Relaxed structures from a DFT study of interstitial Ti inside the layer in free-standing monolayer 1T-PtSe2

They can include metastable forms and reference structures, such as a clean host or a free molecule. Learned potentials proposed many of the starting structures, and made any amorphous part.

A slab (Pt25Se50Ti, charge +2, net moment 2 μB), relaxed in HSE06:
76
Lattice="18.4601 0 0 -9.23 15.9869 0 0 0 19" pbc="T T F"
Se 1.961 1.133 7.849
Se 16.517 1.122 7.867
Se 9.229 13.74 7.864
Se 5.517 1.044 8.025
Se 9.233 1.044 8.025
Se 12.951 1.042 8.03
Se 0.001 4.279 8.041
Se 3.662 4.256 8.025
Se 7.375 4.258 7.996
Se 11.092 4.256 7.997
Se 14.804 4.252 8.028
Se 5.521 7.473 8.025
Se 9.232 7.477 7.997
Se 12.943 7.473 8.023
Se 7.377 10.694 8.029
Se 11.085 10.694 8.027
Se -5.523 13.848 8.04
Se 5.526 13.849 8.047
Se -1.827 7.471 8.065
Se 1.831 7.472 8.066
Se -3.673 10.669 8.064
Se 0.002 10.659 8.087
Se 3.677 10.669 8.068
Se -1.844 13.837 8.065
Se 1.848 13.837 8.068
Ti 0.019 0.008 8.786
Pt 7.381 0.002 9.337
Pt 11.083 0.002 9.339
Pt 1.834 3.194 9.347
Pt 5.533 3.194 9.308
Pt 9.233 3.198 9.299
Pt 12.933 3.193 9.312
Pt -3.688 6.39 9.336
Pt 3.692 6.391 9.337
Pt 7.386 6.397 9.299
Pt 11.079 6.396 9.299
Pt -5.54 9.598 9.336
Pt 5.543 9.597 9.339
Pt 9.232 9.604 9.311
Pt -5.547 15.978 9.346
Pt -1.828 3.194 9.352
Pt 0.002 6.396 9.373
Pt -1.845 9.593 9.38
Pt 1.848 9.593 9.381
Pt -7.379 12.806 9.35
Pt -3.69 12.791 9.373
Pt 0.001 12.791 9.381
Pt 3.693 12.79 9.378
Pt 7.381 12.806 9.355
Pt 5.551 15.975 9.356
Se 3.692 2.131 10.64
Se 11.08 2.15 10.614
Se 14.774 2.131 10.645
Se 7.384 2.15 10.612
Se 5.554 5.32 10.612
Se 9.232 5.33 10.592
Se 12.911 5.32 10.613
Se 7.402 8.52 10.614
Se 11.063 8.521 10.613
Se 9.233 11.729 10.644
Se -1.856 5.302 10.651
Se 1.859 5.3 10.651
Se -3.712 8.515 10.651
Se 0.001 8.519 10.688
Se 3.714 8.515 10.654
Se -5.566 11.729 10.65
Se -1.853 11.729 10.688
Se 1.853 11.728 10.69
Se 5.569 11.728 10.655
Se -3.711 14.947 10.65
Se 0.001 14.946 10.653
Se 3.711 14.946 10.655
Se 0.005 2.426 10.922
Se -7.128 14.778 10.92
Se 7.126 14.771 10.932
Pt 18.456 -0.001 11.151

A slab (Pt25Se50Ti, charge +2), relaxed in HSE06:
76
Lattice="18.4601 0 0 -9.23 15.9869 0 0 0 19" pbc="T T F"
Se 1.987 1.111 7.897
Se 16.488 1.169 7.866
Se 9.284 13.716 7.902
Se 11.03 4.253 8.034
Se 14.747 4.276 8.013
Se 12.908 7.465 8.026
Se 5.489 1.019 8.143
Se 9.209 1.034 8.114
Se 12.926 1.041 8.078
Se 3.625 4.24 8.146
Se 7.324 4.248 8.095
Se -0.01 4.281 8.087
Se -1.824 7.478 8.097
Se 5.49 7.484 8.145
Se 9.182 7.477 8.06
Se -3.655 10.666 8.107
Se 7.369 10.722 8.135
Se 11.078 10.668 8.053
Se -5.491 13.828 8.111
Se 5.566 13.875 8.128
Se 1.838 7.474 8.154
Se 0.025 10.664 8.16
Se 3.695 10.683 8.169
Se -1.829 13.834 8.151
Se 1.866 13.841 8.153
Ti 0.003 0.011 8.74
Pt 12.893 3.21 9.33
Pt 11.048 6.396 9.329
Pt 14.746 6.402 9.341
Pt 11.083 0.008 9.417
Pt 14.796 0.041 9.397
Pt 1.778 3.154 9.428
Pt 5.496 3.174 9.422
Pt 9.2 3.194 9.375
Pt 16.568 3.234 9.351
Pt -0.013 6.395 9.427
Pt 3.669 6.381 9.45
Pt 7.358 6.394 9.393
Pt -1.835 9.588 9.43
Pt 9.23 9.602 9.372
Pt 12.925 9.577 9.355
Pt -7.329 12.755 9.398
Pt -3.67 12.768 9.447
Pt 7.437 12.852 9.433
Pt -5.566 15.934 9.449
Pt -1.86 15.976 9.437
Pt 1.859 9.599 9.467
Pt 5.55 9.616 9.451
Pt 0.02 12.79 9.463
Pt 3.724 12.814 9.46
Se 12.89 5.335 10.623
Se 11.07 8.513 10.646
Se 3.642 2.096 10.737
Se 7.365 2.14 10.714
Se 11.068 2.165 10.672
Se 14.733 2.183 10.665
Se -1.902 5.323 10.671
Se 1.81 5.268 10.73
Se 5.534 5.305 10.72
Se 9.221 5.331 10.658
Se -3.715 8.507 10.677
Se 7.413 8.524 10.705
Se -5.54 11.668 10.697
Se 9.27 11.729 10.708
Se 5.613 11.78 10.746
Se -3.718 14.917 10.745
Se 0.007 14.944 10.741
Se 3.744 14.979 10.723
Se -0.002 8.513 10.75
Se 3.713 8.518 10.756
Se -1.833 11.71 10.76
Se 1.88 11.741 10.77
Se -0.16 2.393 10.927
Se 7.28 14.939 10.889
Pt 0.261 0.01 11.077
Se -7.061 14.584 11.134

A slab (Pt25Se50Ti, charge +1, net moment 1 μB), relaxed in HSE06:
76
Lattice="18.4601 0 0 -9.23 15.9869 0 0 0 19" pbc="T T F"
Se 16.5 1.163 7.936
Se 9.257 13.708 7.937
Se 9.222 1.063 7.985
Se 12.95 1.053 7.995
Se 7.343 4.24 8.012
Se 11.068 4.253 7.962
Se 14.783 4.257 7.993
Se -1.832 7.466 8.018
Se 1.832 7.462 8.043
Se 5.531 7.455 7.985
Se 9.217 7.459 7.962
Se 12.918 7.458 7.956
Se -3.681 10.667 8.018
Se 0.002 10.659 8.025
Se 3.68 10.663 8.007
Se 7.387 10.688 7.995
Se 11.078 10.674 7.993
Se -1.852 13.843 8.043
Se 1.845 13.842 8.007
Se 5.524 13.847 8.008
Se 5.477 1.056 8.104
Se 3.653 4.215 8.104
Se 0.025 4.269 8.134
Se -5.521 13.874 8.134
Se 1.683 0.972 8.528
Pt 11.078 0.002 9.288
Pt 9.223 3.196 9.286
Pt 12.914 3.197 9.28
Pt 3.697 6.408 9.332
Pt 7.379 6.39 9.286
Pt 11.066 6.389 9.26
Pt 14.753 6.405 9.284
Pt -1.843 9.594 9.325
Pt 1.848 9.599 9.329
Pt 5.541 9.593 9.289
Pt 9.226 9.585 9.28
Pt 12.923 9.574 9.284
Pt 0.007 12.788 9.329
Pt 3.684 12.785 9.321
Pt 7.366 12.778 9.34
Ti 8.565 15.603 9.278
Pt -1.832 15.984 9.332
Pt 5.519 15.977 9.34
Pt -1.868 3.245 9.392
Pt 5.533 3.194 9.385
Pt -0.005 6.426 9.374
Pt -7.354 12.746 9.392
Pt -3.667 12.77 9.375
Pt 1.825 3.269 9.532
Pt -5.487 15.933 9.532
Se 7.414 2.132 10.634
Se 11.072 2.138 10.582
Se 14.721 2.141 10.644
Se 9.231 5.33 10.58
Se 12.901 5.329 10.57
Se -1.898 5.373 10.642
Se 5.554 5.355 10.634
Se -3.706 8.518 10.603
Se 3.714 8.543 10.613
Se 7.388 8.519 10.582
Se 11.066 8.508 10.57
Se -0.001 8.558 10.649
Se -5.526 11.656 10.643
Se -1.819 11.707 10.65
Se 1.855 11.729 10.633
Se 5.535 11.704 10.615
Se 9.214 11.679 10.644
Se 0.026 14.931 10.613
Se 3.673 14.929 10.615
Se 1.875 5.435 10.701
Se -3.586 14.893 10.701
Se 3.733 2.155 10.801
Se 7.069 14.739 10.926
Pt 0.81 0.467 10.961
Se -0.101 2.67 11.064
Se -6.968 14.565 11.064

A slab (Pt25Se50Ti), relaxed in HSE06:
76
Lattice="18.4601 0 0 -9.23 15.9869 0 0 0 19" pbc="T T F"
Pt -0.004 0.005 7.953
Se 2.142 1.234 8.049
Se 16.315 1.238 8.04
Se 9.231 13.518 8.05
Se 5.54 1.049 8.292
Se 12.919 1.049 8.288
Se 9.23 1.059 8.281
Se 0.002 4.26 8.295
Se 3.679 4.273 8.291
Se 7.385 4.264 8.26
Se 11.074 4.265 8.259
Se 14.781 4.275 8.288
Se -1.843 7.462 8.301
Se 1.845 7.461 8.302
Se 5.532 7.465 8.282
Se 9.23 7.46 8.26
Se 12.928 7.466 8.28
Se -3.69 10.66 8.303
Se 0.001 10.658 8.303
Se 3.691 10.659 8.303
Se 7.369 10.665 8.291
Se 11.091 10.667 8.292
Se -5.54 13.857 8.299
Se -1.846 13.853 8.303
Se 1.847 13.853 8.302
Se 5.541 13.856 8.296
Pt 3.712 0.011 9.585
Pt 7.387 -0.001 9.599
Pt 11.073 -0.001 9.597
Pt 14.749 0.012 9.58
Pt 1.866 3.207 9.583
Pt 5.544 3.201 9.57
Pt 9.23 3.199 9.569
Pt 12.917 3.201 9.566
Pt 16.595 3.207 9.579
Pt -3.692 6.398 9.596
Pt 0 6.394 9.604
Pt 3.692 6.398 9.599
Pt 7.385 6.395 9.57
Pt 11.075 6.395 9.569
Pt -5.535 9.591 9.598
Pt -1.844 9.593 9.606
Pt 1.845 9.593 9.606
Pt 5.536 9.591 9.599
Pt 9.23 9.586 9.569
Pt -3.691 12.79 9.607
Pt 0.001 12.788 9.606
Pt 3.692 12.79 9.605
Pt 7.385 12.768 9.584
Pt 11.076 12.768 9.585
Ti -9.226 15.985 10.175
Se 3.71 2.142 10.883
Se 7.388 2.143 10.879
Se 11.074 2.143 10.877
Se 14.751 2.142 10.878
Se -1.845 5.337 10.912
Se 1.845 5.338 10.914
Se 5.549 5.326 10.879
Se 9.231 5.329 10.869
Se 12.912 5.326 10.877
Se -3.691 8.526 10.907
Se 0 8.525 10.907
Se 3.692 8.527 10.908
Se 7.393 8.519 10.879
Se 11.068 8.519 10.879
Se -5.529 11.72 10.916
Se -1.846 11.724 10.908
Se 1.847 11.724 10.908
Se 5.53 11.721 10.915
Se 9.23 11.704 10.883
Se -3.683 14.916 10.916
Se 0.001 14.921 10.908
Se 3.685 14.916 10.913
Se -0.001 2.297 11.04
Se -7.237 14.838 11.047
Se 7.241 14.841 11.041

A slab (Pt25Se50Ti, charge -1, net moment 1 μB), relaxed in r2SCAN+rVV10:
76
Lattice="18.4222 0 0 -9.2111 15.9541 0 0 0 19" pbc="T T F"
Se 16.472 1.187 7.803
Se 9.262 13.681 7.81
Se 12.901 1.074 7.935
Se 12.88 7.437 7.945
Se 7.381 10.638 7.937
Se 5.555 13.843 7.93
Se 5.468 1.055 8.04
Se 9.195 1.065 7.965
Se 3.648 4.209 8.039
Se 7.331 4.234 7.991
Se 11.027 4.252 7.953
Se 14.734 4.273 7.962
Se 1.83 7.44 8.001
Se 5.519 7.432 7.965
Se 9.195 7.426 7.954
Se -1.835 7.451 8
Se -3.677 10.641 8.001
Se 0.005 10.64 7.987
Se 3.688 10.641 7.953
Se 11.066 10.626 7.964
Se -1.854 13.82 8.002
Se 1.847 13.829 7.953
Se 1.784 1.03 8.11
Se -0.003 4.266 8.066
Se -5.519 13.819 8.07
Ti 8.835 15.744 9.016
Pt 11.065 0.006 9.271
Pt 14.752 0.01 9.262
Pt 9.194 3.185 9.297
Pt 12.889 3.193 9.272
Pt 3.679 6.38 9.314
Pt 7.354 6.371 9.297
Pt 11.04 6.375 9.279
Pt 14.725 6.393 9.292
Pt -1.833 9.578 9.32
Pt 1.854 9.584 9.302
Pt 5.537 9.581 9.271
Pt 9.209 9.567 9.274
Pt 12.898 9.557 9.293
Pt 0.016 12.769 9.302
Pt 3.698 12.772 9.27
Pt 7.385 12.772 9.264
Pt -1.847 15.951 9.315
Pt -1.866 3.238 9.366
Pt 1.796 3.201 9.428
Pt 5.496 3.174 9.359
Pt -0.006 6.399 9.354
Pt -7.34 12.72 9.371
Pt -3.673 12.75 9.356
Pt -5.541 15.909 9.43
Se 7.369 2.118 10.646
Se 11.053 2.126 10.6
Se 14.71 2.124 10.614
Se 5.518 5.324 10.645
Se 9.201 5.313 10.616
Se 12.883 5.315 10.6
Se -3.682 8.51 10.636
Se 3.704 8.528 10.615
Se 7.367 8.511 10.6
Se 11.044 8.5 10.601
Se 1.862 11.711 10.625
Se 5.56 11.72 10.578
Se 9.193 11.678 10.617
Se 0.026 14.899 10.615
Se 3.718 14.91 10.578
Se 3.643 2.105 10.723
Se -1.885 5.402 10.685
Se 1.859 5.363 10.677
Se 0.014 8.542 10.655
Se -5.472 11.619 10.689
Se -1.806 11.695 10.656
Se 7.267 14.834 10.74
Se -3.637 14.884 10.678
Se -0.079 2.595 11.017
Se -7.003 14.59 11.02
Pt 0.557 0.321 11.197

A slab (Pt25Se50Ti, charge -1, net moment 1 μB), relaxed in r2SCAN+rVV10:
76
Lattice="18.4222 0 0 -9.2111 15.9541 0 0 0 19" pbc="T T F"
Se 16.412 1.24 7.786
Se 12.869 1.075 7.945
Se 9.262 13.703 7.933
Se 9.188 1.069 8
Se 7.338 4.242 8.028
Se 11.02 4.259 7.977
Se 14.728 4.279 7.965
Se 1.836 7.446 8.032
Se 5.52 7.429 8.005
Se 9.193 7.432 7.994
Se 12.875 7.446 7.973
Se -1.836 7.453 8.009
Se -3.683 10.648 8.022
Se 0 10.641 8.016
Se 3.682 10.632 7.996
Se 7.374 10.616 7.983
Se 11.051 10.639 8.004
Se -1.856 13.828 8.038
Se 1.84 13.83 7.985
Se 5.538 13.815 7.964
Se 1.872 1.077 8.075
Se 5.486 1.064 8.078
Se 3.664 4.222 8.074
Se 0.019 4.27 8.068
Se -5.521 13.833 8.106
Ti 8.97 15.945 8.967
Pt 11.058 0.005 9.302
Pt 14.733 0.01 9.258
Pt 9.197 3.189 9.33
Pt 12.887 3.195 9.282
Pt 7.357 6.375 9.338
Pt 11.04 6.378 9.309
Pt 14.722 6.395 9.305
Pt -1.838 9.576 9.342
Pt 1.846 9.582 9.338
Pt 5.527 9.575 9.318
Pt 9.207 9.568 9.321
Pt 12.895 9.561 9.321
Pt 7.378 12.746 9.312
Pt 0.011 12.768 9.337
Pt 3.692 12.772 9.302
Pt 7.369 0.001 9.357
Pt -1.859 3.232 9.355
Pt 1.82 3.213 9.444
Pt 5.509 3.184 9.395
Pt -0.007 6.403 9.368
Pt 3.68 6.385 9.353
Pt -7.35 12.736 9.413
Pt -3.67 12.753 9.386
Pt -5.521 15.927 9.46
Se 11.063 2.13 10.624
Se 14.713 2.126 10.61
Se 12.888 5.314 10.621
Se 7.364 8.512 10.646
Se 11.051 8.499 10.641
Se 5.522 11.707 10.634
Se 3.709 14.906 10.608
Se 7.378 2.123 10.686
Se -1.885 5.347 10.662
Se 5.52 5.332 10.687
Se 9.209 5.317 10.652
Se 1.847 5.385 10.713
Se -3.685 8.506 10.654
Se 0.006 8.533 10.681
Se 3.688 8.526 10.662
Se -5.508 11.645 10.692
Se -1.814 11.692 10.683
Se 1.867 11.715 10.653
Se 9.193 11.674 10.671
Se -3.623 14.874 10.725
Se 0.026 14.893 10.657
Se 7.299 14.86 10.676
Se 3.655 2.118 10.757
Se -0.067 2.582 11.01
Se -6.992 14.613 11.049
Pt 0.501 0.283 11.214

A slab (Pt25Se50Ti, charge -1, net moment 1 μB), relaxed in r2SCAN+rVV10:
76
Lattice="18.4222 0 0 -9.2111 15.9541 0 0 0 19" pbc="T T F"
Pt 18.376 0.036 7.852
Se 16.28 1.237 7.911
Se 2.111 1.203 8.004
Se 9.225 13.534 8.011
Se 5.524 1.048 8.241
Se 9.203 1.065 8.211
Se 12.874 1.06 8.19
Se 0.009 4.244 8.194
Se 3.709 4.272 8.209
Se 7.368 4.256 8.205
Se 11.042 4.263 8.195
Se 14.73 4.278 8.189
Se -1.844 7.448 8.209
Se 1.852 7.442 8.213
Se 5.53 7.445 8.216
Se 9.211 7.449 8.207
Se 12.891 7.455 8.212
Se -3.688 10.646 8.238
Se 0.001 10.637 8.213
Se 3.693 10.631 8.214
Se 7.368 10.609 8.211
Se 11.066 10.649 8.243
Se -1.852 13.827 8.237
Se 1.84 13.829 8.21
Se 5.541 13.825 8.197
Se -5.538 13.834 8.275
Pt 14.73 0.013 9.487
Pt 1.854 3.198 9.521
Pt 5.535 3.193 9.541
Pt 9.21 3.192 9.532
Pt 12.89 3.195 9.505
Pt 16.566 3.192 9.486
Pt -3.681 6.384 9.535
Pt 0.003 6.379 9.527
Pt 3.687 6.383 9.547
Pt 7.372 6.382 9.536
Pt 11.053 6.384 9.533
Pt -1.837 9.572 9.544
Pt 1.845 9.572 9.536
Pt 5.527 9.572 9.548
Pt 9.214 9.567 9.543
Pt 0.004 12.761 9.544
Pt 3.689 12.764 9.528
Pt 7.369 12.752 9.525
Pt 1.843 15.952 9.535
Pt 3.698 0.013 9.579
Pt -5.521 9.572 9.561
Pt 11.05 12.749 9.582
Pt -3.682 12.763 9.578
Pt -1.837 15.951 9.56
Ti -9.058 15.861 10.138
Se 11.063 2.129 10.847
Se 14.736 2.13 10.808
Se 12.9 5.31 10.848
Se 7.375 2.13 10.871
Se -0.013 2.243 10.94
Se 3.69 2.153 10.872
Se -1.831 5.321 10.856
Se 1.831 5.326 10.865
Se 5.533 5.32 10.862
Se 9.215 5.317 10.858
Se -3.669 8.504 10.877
Se 0.005 8.502 10.858
Se 3.676 8.515 10.875
Se 7.371 8.504 10.864
Se 11.055 8.504 10.873
Se -5.503 11.677 10.914
Se -1.827 11.692 10.879
Se 1.851 11.7 10.858
Se 5.515 11.706 10.867
Se 9.193 11.685 10.875
Se 7.257 14.845 10.946
Se -3.651 14.883 10.914
Se 0.013 14.882 10.876
Se 3.686 14.882 10.858
Se -7.118 14.75 11.148

A slab (Pt25Se50Ti, charge -1, net moment 1 μB), relaxed in HSE06:
76
Lattice="18.4601 0 0 -9.23 15.9869 0 0 0 19" pbc="T T F"
Se 16.471 1.189 7.788
Se 9.261 13.685 7.819
Se 9.213 1.076 7.896
Se 12.89 1.082 7.867
Se 7.367 4.257 7.921
Se 11.058 4.267 7.893
Se 14.776 4.261 7.908
Se 5.537 7.445 7.9
Se 9.222 7.449 7.898
Se -1.843 7.459 7.925
Se 1.834 7.453 7.938
Se 12.908 7.454 7.888
Se 3.685 10.649 7.898
Se 7.382 10.628 7.881
Se -3.695 10.665 7.927
Se -0.007 10.656 7.914
Se 11.074 10.668 7.917
Se 5.535 13.85 7.886
Se -1.863 13.853 7.936
Se 1.833 13.856 7.893
Se 1.931 1.121 7.978
Se 5.511 1.07 7.964
Se 3.681 4.244 7.966
Se 0.009 4.265 7.997
Se -5.539 13.864 8.004
Ti 9.097 15.931 9.001
Pt 7.388 0.001 9.229
Pt 11.069 0.002 9.191
Pt 14.738 0.005 9.171
Pt 9.222 3.197 9.21
Pt 12.914 3.197 9.191
Pt 3.693 6.403 9.232
Pt 7.378 6.391 9.214
Pt 11.067 6.391 9.201
Pt 14.756 6.399 9.206
Pt -1.848 9.593 9.224
Pt 1.843 9.596 9.218
Pt 5.533 9.589 9.198
Pt 9.224 9.588 9.202
Pt 12.919 9.581 9.209
Pt 0 12.789 9.215
Pt 3.688 12.79 9.19
Pt 7.372 12.764 9.188
Pt 1.842 3.24 9.333
Pt 5.53 3.196 9.261
Pt 16.6 3.218 9.278
Pt -0.006 6.408 9.261
Pt -7.373 12.767 9.291
Pt -3.686 12.781 9.263
Pt -5.509 15.966 9.333
Se 7.396 2.128 10.535
Se 11.076 2.128 10.494
Se 14.733 2.116 10.507
Se 5.538 5.344 10.537
Se 9.227 5.328 10.514
Se 12.913 5.327 10.502
Se -1.881 5.354 10.548
Se -3.697 8.523 10.52
Se 3.691 8.543 10.522
Se 7.377 8.529 10.502
Se 11.071 8.52 10.507
Se -0.003 8.551 10.539
Se -1.827 11.713 10.539
Se 1.852 11.731 10.509
Se 5.526 11.721 10.495
Se 9.199 11.703 10.521
Se 0.014 14.917 10.518
Se 3.688 14.921 10.485
Se 7.267 14.862 10.549
Se 3.689 2.133 10.604
Se 1.861 5.398 10.581
Se -5.53 11.678 10.553
Se -3.629 14.907 10.578
Se -0.033 2.627 10.911
Se -6.969 14.648 10.919
Pt 0.651 0.378 11.212

A slab (Pt25Se50Ti, charge -2), relaxed in r2SCAN+rVV10:
76
Lattice="18.4222 0 0 -9.2111 15.9541 0 0 0 19" pbc="T T F"
Se 16.459 1.135 7.796
Se 9.217 13.677 7.794
Se 5.566 13.845 7.936
Se 9.18 1.053 7.985
Se 12.89 1.061 7.956
Se 7.318 4.22 8.01
Se 11.014 4.242 7.977
Se 14.725 4.26 7.992
Se -1.847 7.435 8.043
Se 1.812 7.428 8.029
Se 5.506 7.416 7.986
Se 9.186 7.41 7.977
Se 12.871 7.426 7.975
Se -3.691 10.629 8.043
Se -0.005 10.628 8.025
Se 3.679 10.627 7.97
Se 7.368 10.625 7.956
Se 11.057 10.614 7.993
Se -1.868 13.802 8.029
Se 1.836 13.819 7.97
Se 1.76 1.011 8.132
Se 5.453 1.039 8.061
Se 3.631 4.194 8.061
Se -0.021 4.257 8.096
Se -5.53 13.8 8.096
Ti 8.799 15.709 9.015
Pt 9.18 3.172 9.317
Pt 12.878 3.181 9.296
Pt 3.664 6.366 9.338
Pt 7.341 6.356 9.317
Pt 11.029 6.363 9.307
Pt 14.716 6.375 9.329
Pt 12.883 9.549 9.329
Pt 1.847 9.578 9.332
Pt 5.526 9.568 9.29
Pt 9.198 9.554 9.296
Pt 0.012 12.757 9.332
Pt 3.677 12.754 9.29
Pt 7.372 12.761 9.28
Pt -1.862 15.936 9.338
Pt 1.843 15.948 9.29
Pt 5.531 15.951 9.28
Pt 5.479 3.158 9.379
Pt 16.541 3.239 9.398
Pt -0.021 6.382 9.391
Pt -1.843 9.567 9.358
Pt -3.69 12.737 9.391
Pt 11.08 12.698 9.398
Pt 1.777 3.187 9.451
Pt -5.558 15.892 9.451
Se 11.039 2.113 10.622
Se 14.7 2.11 10.631
Se 9.187 5.299 10.639
Se 12.87 5.301 10.629
Se 3.696 8.515 10.637
Se 7.354 8.495 10.622
Se 11.03 8.488 10.629
Se 5.548 11.708 10.592
Se 9.182 11.668 10.631
Se 0.015 14.89 10.637
Se 3.707 14.896 10.592
Se 3.624 2.087 10.744
Se 7.354 2.105 10.666
Se 1.848 5.346 10.704
Se 5.505 5.308 10.666
Se -3.691 8.5 10.674
Se 0.002 8.534 10.694
Se -1.815 11.681 10.694
Se 1.831 11.688 10.674
Se -3.653 14.873 10.704
Se -1.896 5.444 10.757
Se -5.44 11.582 10.758
Se 7.255 14.819 10.758
Se -0.095 2.583 11.038
Se -7.017 14.573 11.038
Pt 0.557 0.317 11.206

A slab (Pt25Se50Ti, charge -2), relaxed in HSE06:
76
Lattice="18.4601 0 0 -9.23 15.9869 0 0 0 19" pbc="T T F"
Se 16.417 0.755 7.55
Se 12.913 1.081 8.092
Se 1.853 13.839 8.141
Se 5.558 13.776 8.106
Se 9.22 1.076 8.158
Se 7.363 4.255 8.215
Se 11.075 4.274 8.175
Se 1.855 7.438 8.227
Se 5.543 7.43 8.208
Se 12.923 7.435 8.173
Se 9.236 7.45 8.21
Se 0.007 10.65 8.205
Se 3.724 10.641 8.154
Se 7.415 10.638 8.181
Se -3.681 10.666 8.223
Se 11.043 10.7 8.197
Se -1.859 13.854 8.201
Se 1.833 1.063 8.319
Se 5.488 1.07 8.251
Se 3.658 4.226 8.284
Se 14.869 4.262 8.269
Se -1.821 7.465 8.266
Se -5.55 13.858 8.307
Se 9.292 13.9 8.277
Se -0.03 4.286 8.374
Ti 17.998 0.278 9.262
Pt 5.54 15.947 9.333
Pt 11.096 0.001 9.426
Pt 3.704 12.773 9.446
Pt 7.391 0.002 9.494
Pt 9.235 3.192 9.483
Pt 12.95 3.185 9.452
Pt -3.673 6.419 9.547
Pt 3.693 6.386 9.543
Pt 7.389 6.382 9.517
Pt 11.091 6.382 9.501
Pt -5.531 9.587 9.486
Pt -1.833 9.605 9.533
Pt 1.863 9.603 9.497
Pt 5.554 9.583 9.481
Pt 9.239 9.589 9.512
Pt -3.678 12.786 9.547
Pt 0.014 12.795 9.479
Pt 7.397 12.783 9.476
Pt 16.633 3.103 9.556
Pt 5.525 3.187 9.56
Pt 0.003 6.443 9.612
Pt -7.366 12.78 9.617
Pt -5.534 15.958 9.638
Pt 1.811 3.22 9.657
Se 14.77 2.034 10.7
Se 11.094 2.112 10.745
Se 3.738 14.939 10.704
Se 7.408 2.12 10.811
Se 5.55 5.328 10.843
Se 9.244 5.31 10.806
Se 12.942 5.298 10.787
Se -3.692 8.545 10.821
Se 3.706 8.546 10.801
Se 7.389 8.52 10.809
Se 11.098 8.52 10.797
Se -5.497 11.662 10.85
Se -1.808 11.742 10.825
Se 1.857 11.744 10.787
Se 5.538 11.72 10.758
Se 9.208 11.712 10.832
Se -3.626 14.923 10.848
Se 0.036 14.93 10.765
Se 7.29 14.896 10.796
Se 3.689 2.118 10.914
Se 1.862 5.374 10.894
Se 0.022 8.589 10.853
Se -1.859 5.835 11.134
Se -0.091 2.552 11.184
Se -6.949 14.635 11.251
Pt 0.608 0.29 11.45

A slab (Pt25Se50Ti, charge +2), relaxed in HSE06:
76
Lattice="18.4601 0 0 -9.23 15.9869 0 0 0 19" pbc="T T F"
Se 1.967 1.137 7.935
Se 16.503 1.186 7.908
Se 9.278 13.698 7.907
Se 12.911 7.454 8.043
Se 11.078 10.643 8.049
Se 12.953 1.028 8.141
Se 7.328 4.231 8.132
Se 11.046 4.229 8.074
Se -0.002 4.304 8.132
Se 14.757 4.272 8.05
Se 9.186 7.45 8.073
Se -1.818 7.487 8.127
Se -3.655 10.668 8.127
Se 7.366 10.702 8.14
Se -5.504 13.834 8.131
Se 5.486 1.019 8.184
Se 9.22 1.02 8.167
Se 3.625 4.241 8.184
Se 1.841 7.483 8.188
Se 5.494 7.474 8.166
Se 0.027 10.674 8.192
Se 3.697 10.687 8.197
Se -1.829 13.84 8.188
Se 1.874 13.845 8.197
Se 5.576 13.877 8.163
Ti 9.227 15.984 8.756
Pt 14.832 0.034 9.448
Pt 9.208 3.184 9.417
Pt 12.912 3.203 9.377
Pt -1.876 3.261 9.398
Pt 7.361 6.382 9.417
Pt 11.055 6.382 9.351
Pt 14.75 6.408 9.368
Pt 9.23 9.579 9.376
Pt 12.924 9.57 9.367
Pt -7.345 12.731 9.397
Pt 7.446 12.826 9.447
Pt 11.098 0.004 9.471
Pt 1.778 3.178 9.48
Pt 5.495 3.173 9.463
Pt -0.009 6.414 9.468
Pt 3.672 6.386 9.481
Pt -1.836 9.598 9.457
Pt 1.862 9.607 9.5
Pt 5.553 9.609 9.47
Pt -3.68 12.772 9.467
Pt 0.021 12.796 9.5
Pt 3.734 12.814 9.496
Pt -5.59 15.938 9.479
Pt -1.864 15.974 9.481
Se 11.081 2.165 10.721
Se 14.764 2.181 10.715
Se -1.904 5.349 10.708
Se 9.226 5.326 10.687
Se 12.899 5.336 10.655
Se -3.716 8.512 10.7
Se 7.415 8.513 10.721
Se 11.071 8.503 10.654
Se -5.551 11.664 10.708
Se 9.27 11.694 10.714
Se 3.638 2.1 10.777
Se 7.365 2.14 10.755
Se 1.817 5.292 10.774
Se 5.536 5.308 10.755
Se -0.002 8.533 10.786
Se 3.717 8.523 10.784
Se -1.842 11.719 10.786
Se 1.885 11.747 10.804
Se 5.623 11.767 10.769
Se -3.74 14.915 10.773
Se 0.009 14.945 10.785
Se 3.772 14.973 10.77
Se 7.343 14.896 10.918
Pt 0.237 0.14 11.093
Se -0.166 2.502 11.058
Se -7.15 14.594 11.053
